Relaxed surfaces of BaSrPrNbO6 (P-1)

Miller indices refer to the conventional cell with roughly a = 6.1 Å, b = 6.1 Å, c = 8.6 Å, alpha = 90.5°, beta = 90.4°, gamma = 90.2°. A slab's termination, or an adsorbate's site, needn't be the most stable one. Unless it was free, the lattice is the bulk crystal's, which may come from another functional.

A (1-10) slab (4 Ba, 4 Nb, 24 O, 4 Pr and 4 Sr atoms), relaxed in r2SCAN with the first 12 atoms held:
40
Lattice="8.5249 0 0 0.1136 8.5537 0 0 0 24.7115" pbc="T T F"
O 2.375 3.911 10.602
O 6.694 8.476 10.702
O 0.424 0.416 12.162
Sr 6.431 2.076 12.161
O 4.753 4.043 12.166
Ba 6.47 6.325 12.268
Ba 2.211 6.596 12.443
O 3.814 0.324 12.546
O 8.143 3.951 12.55
Sr 2.136 2.291 12.55
O 1.987 4.445 14.01
O 6.192 0.456 14.109
O 0.854 4.479 7.947
Ba 2.275 2.501 8.145
O 3.883 4.511 8.296
Sr 2.24 6.263 8.56
O 1.875 0.092 9.493
O 8.356 1.881 9.776
O 4.476 2.303 9.934
Pr 8.453 4.265 9.921
Nb 4.361 4.271 10.089
O 6.223 4.682 10.108
O 0.34 6.676 10.338
Nb 0.027 0.093 10.393
Pr 4.237 0.055 10.367
O 3.92 6.294 10.453
Pr 4.33 4.312 14.344
Nb 8.54 4.274 14.319
O 4.761 6.627 14.258
O 8.341 6.244 14.373
Nb 4.206 0.096 14.622
O 2.458 8.239 14.603
Pr 0.114 0.102 14.79
O 4.091 2.064 14.778
O 0.211 2.486 14.935
O 6.692 4.275 15.218
Sr 6.441 6.657 16.152
O 4.798 8.409 16.415
Ba 6.292 1.865 16.566
O 7.827 8.441 16.764

A (1-10) slab (4 Ba, 4 Nb, 24 O, 4 Pr and 4 Sr atoms), relaxed in r2SCAN with the first 20 atoms held:
40
Lattice="8.5249 0 0 0.1136 8.5537 0 0 0 24.7115" pbc="T T F"
O 0.854 4.479 6.697
Ba 2.275 2.501 6.895
O 3.883 4.511 7.046
Sr 2.24 6.263 7.31
O 1.875 0.092 8.243
O 8.356 1.881 8.526
O 4.476 2.303 8.684
Pr 8.453 4.265 8.671
Nb 4.361 4.271 8.839
O 6.223 4.682 8.858
Nb 0.027 0.093 9.143
Pr 4.237 0.055 9.117
O 0.34 6.676 9.088
O 3.92 6.294 9.203
O 2.375 3.911 9.352
O 6.694 8.476 9.452
O 0.424 0.416 10.912
Sr 6.431 2.076 10.911
O 4.753 4.043 10.916
Ba 6.47 6.325 11.018
O 4.075 0.526 11.188
Sr 2.337 2.295 11.176
Ba 2.245 6.466 11.233
O 8.086 3.932 11.277
O 6.4 0.097 12.799
O 1.96 4.26 12.824
O 4.671 6.608 12.924
Nb 8.515 4.219 13.054
Pr 4.362 4.293 13.119
O 8.492 6.187 13.129
O 2.592 8.451 13.15
Nb 4.372 0.084 13.283
O 4.543 2.051 13.435
Pr 0.216 0.089 13.499
O 0.057 2.448 13.753
O 6.687 4.348 13.97
Sr 6.544 6.702 14.823
O 4.866 8.42 15.095
Ba 6.423 1.871 15.359
O 7.943 8.441 15.507

A (1-10) slab with CO added as an adsorbate (4 Ba, 1 C, 4 Nb, 25 O, 4 Pr and 4 Sr atoms), relaxed in r2SCAN with the first 20 atoms held:
42
Lattice="8.5249 0 0 0.1136 8.5537 0 0 0 24.7115" pbc="T T F"
O 0.854 4.479 6.697
Ba 2.275 2.501 6.895
O 3.883 4.511 7.046
Sr 2.24 6.263 7.31
O 1.875 0.092 8.243
O 8.356 1.881 8.526
O 4.476 2.303 8.684
Pr 8.453 4.265 8.671
Nb 4.361 4.271 8.839
O 6.223 4.682 8.858
Nb 0.027 0.093 9.143
Pr 4.237 0.055 9.117
O 0.34 6.676 9.088
O 3.92 6.294 9.203
O 2.375 3.911 9.352
O 6.694 8.476 9.452
O 0.424 0.416 10.912
Sr 6.431 2.076 10.911
O 4.753 4.043 10.916
Ba 6.47 6.325 11.018
O 4.113 0.529 11.179
Sr 2.372 2.287 11.182
Ba 2.262 6.445 11.229
O 8.078 3.952 11.277
O 6.432 0.073 12.773
O 1.952 4.237 12.819
O 4.646 6.612 12.917
Nb 8.512 4.211 13.055
Pr 4.357 4.292 13.122
O 2.595 8.515 13.124
O 8.499 6.182 13.153
Nb 4.402 0.088 13.277
Pr 0.214 0.085 13.429
O 4.577 2.059 13.395
O 8.539 2.427 13.727
O 6.673 4.344 13.966
Sr 6.534 6.623 14.898
O 4.937 8.454 15.062
Ba 6.393 1.982 15.452
O 8.073 8.424 15.562
C 7.522 8.061 16.862
O 7.263 0.485 17.588

A (1-10) slab with CO added as an adsorbate (4 Ba, 1 C, 4 Nb, 25 O, 4 Pr and 4 Sr atoms), relaxed in r2SCAN with the first 20 atoms held:
42
Lattice="8.5249 0 0 0.1136 8.5537 0 0 0 24.7115" pbc="T T F"
O 0.854 4.479 6.697
Ba 2.275 2.501 6.895
O 3.883 4.511 7.046
Sr 2.24 6.263 7.31
O 1.875 0.092 8.243
O 8.356 1.881 8.526
O 4.476 2.303 8.684
Pr 8.453 4.265 8.671
Nb 4.361 4.271 8.839
O 6.223 4.682 8.858
Nb 0.027 0.093 9.143
Pr 4.237 0.055 9.117
O 0.34 6.676 9.088
O 3.92 6.294 9.203
O 2.375 3.911 9.352
O 6.694 8.476 9.452
O 0.424 0.416 10.912
Sr 6.431 2.076 10.911
O 4.753 4.043 10.916
Ba 6.47 6.325 11.018
O 4.081 0.525 11.186
Sr 2.341 2.292 11.182
Ba 2.246 6.464 11.229
O 8.087 3.938 11.273
O 6.405 0.115 12.795
O 1.955 4.26 12.821
O 4.666 6.615 12.919
Nb 8.512 4.218 13.051
Pr 4.356 4.296 13.116
O 8.489 6.188 13.135
O 2.588 8.469 13.145
Nb 4.375 0.083 13.282
O 4.538 2.057 13.431
Pr 0.211 0.082 13.489
O 0.048 2.443 13.743
O 6.677 4.342 13.95
Sr 6.539 6.677 14.859
O 4.879 8.429 15.089
Ba 6.415 1.895 15.345
O 7.968 8.439 15.532
C 8.006 6.894 17.255
O 0.148 7.303 18.079

A (1-10) slab with CO added as an adsorbate (4 Ba, 1 C, 4 Nb, 25 O, 4 Pr and 4 Sr atoms), relaxed in r2SCAN with the first 20 atoms held:
42
Lattice="8.5249 0 0 0.1136 8.5537 0 0 0 24.7115" pbc="T T F"
O 0.854 4.479 6.697
Ba 2.275 2.501 6.895
O 3.883 4.511 7.046
Sr 2.24 6.263 7.31
O 1.875 0.092 8.243
O 8.356 1.881 8.526
O 4.476 2.303 8.684
Pr 8.453 4.265 8.671
Nb 4.361 4.271 8.839
O 6.223 4.682 8.858
Nb 0.027 0.093 9.143
Pr 4.237 0.055 9.117
O 0.34 6.676 9.088
O 3.92 6.294 9.203
O 2.375 3.911 9.352
O 6.694 8.476 9.452
O 0.424 0.416 10.912
Sr 6.431 2.076 10.911
O 4.753 4.043 10.916
Ba 6.47 6.325 11.018
O 4.067 0.542 11.188
Sr 2.327 2.308 11.178
Ba 2.241 6.455 11.229
O 8.103 3.921 11.27
O 6.385 0.111 12.795
O 1.963 4.265 12.835
O 4.661 6.614 12.89
Nb 8.516 4.211 13.051
Pr 4.365 4.295 13.137
O 8.479 6.181 13.122
O 2.584 8.422 13.153
Nb 4.362 0.086 13.262
Pr 0.205 0.076 13.501
O 4.51 2.046 13.455
O 0.06 2.439 13.747
O 6.688 4.331 13.95
Sr 6.523 6.674 14.834
O 4.831 8.39 15.09
Ba 6.41 1.861 15.357
O 7.916 8.434 15.501
C 3.659 6.145 15.725
O 2.625 6.459 16.048

A (1-10) slab (4 Ba, 4 Nb, 24 O, 4 Pr and 4 Sr atoms), relaxed in HSE06+D4 with the first 20 atoms held:
40
Lattice="8.5249 0 0 0.1136 8.5537 0 0 0 24.7115" pbc="T T F"
O 0.854 4.479 6.697
Ba 2.275 2.501 6.895
O 3.883 4.511 7.046
Sr 2.24 6.263 7.31
O 1.875 0.092 8.243
O 8.356 1.881 8.526
O 4.476 2.303 8.684
Pr 8.453 4.265 8.671
Nb 4.361 4.271 8.839
O 6.223 4.682 8.858
Nb 0.027 0.093 9.143
Pr 4.237 0.055 9.117
O 0.34 6.676 9.088
O 3.92 6.294 9.203
O 2.375 3.911 9.352
O 6.694 8.476 9.452
O 0.424 0.416 10.912
Sr 6.431 2.076 10.911
O 4.753 4.043 10.916
Ba 6.47 6.325 11.018
O 4.058 0.528 11.174
Sr 2.344 2.3 11.155
Ba 2.25 6.456 11.218
O 8.079 3.939 11.253
O 6.382 0.091 12.768
O 1.948 4.255 12.798
O 4.656 6.603 12.885
Nb 8.513 4.215 13.012
Pr 4.36 4.288 13.097
O 8.489 6.176 13.079
O 2.593 8.434 13.138
Nb 4.361 0.079 13.243
O 4.522 2.045 13.4
Pr 0.22 0.08 13.451
O 8.554 2.44 13.671
O 6.688 4.352 13.917
Sr 6.542 6.707 14.766
O 4.864 8.415 15.037
Ba 6.418 1.852 15.283
O 7.936 8.438 15.443

A (1-10) slab with CO added as an adsorbate (4 Ba, 1 C, 4 Nb, 25 O, 4 Pr and 4 Sr atoms), relaxed in HSE06+D4 with the first 20 atoms held:
42
Lattice="8.5249 0 0 0.1136 8.5537 0 0 0 24.7115" pbc="T T F"
O 0.854 4.479 6.697
Ba 2.275 2.501 6.895
O 3.883 4.511 7.046
Sr 2.24 6.263 7.31
O 1.875 0.092 8.243
O 8.356 1.881 8.526
O 4.476 2.303 8.684
Pr 8.453 4.265 8.671
Nb 4.361 4.271 8.839
O 6.223 4.682 8.858
Nb 0.027 0.093 9.143
Pr 4.237 0.055 9.117
O 0.34 6.676 9.088
O 3.92 6.294 9.203
O 2.375 3.911 9.352
O 6.694 8.476 9.452
O 0.424 0.416 10.912
Sr 6.431 2.076 10.911
O 4.753 4.043 10.916
Ba 6.47 6.325 11.018
O 4.107 0.543 11.164
Sr 2.382 2.291 11.166
Ba 2.262 6.428 11.211
O 8.073 3.96 11.253
O 6.417 0.069 12.75
O 1.939 4.234 12.79
O 4.633 6.61 12.875
Nb 8.508 4.21 13.013
Pr 4.352 4.29 13.099
O 8.495 6.173 13.102
O 2.593 8.499 13.1
Nb 4.39 0.084 13.236
Pr 0.216 0.08 13.381
O 4.548 2.055 13.366
O 8.515 2.422 13.647
O 6.671 4.347 13.91
Sr 6.526 6.624 14.846
O 4.927 8.448 15.003
Ba 6.379 1.974 15.374
O 8.071 8.408 15.503
C 7.532 8.073 16.767
O 7.251 0.505 17.48
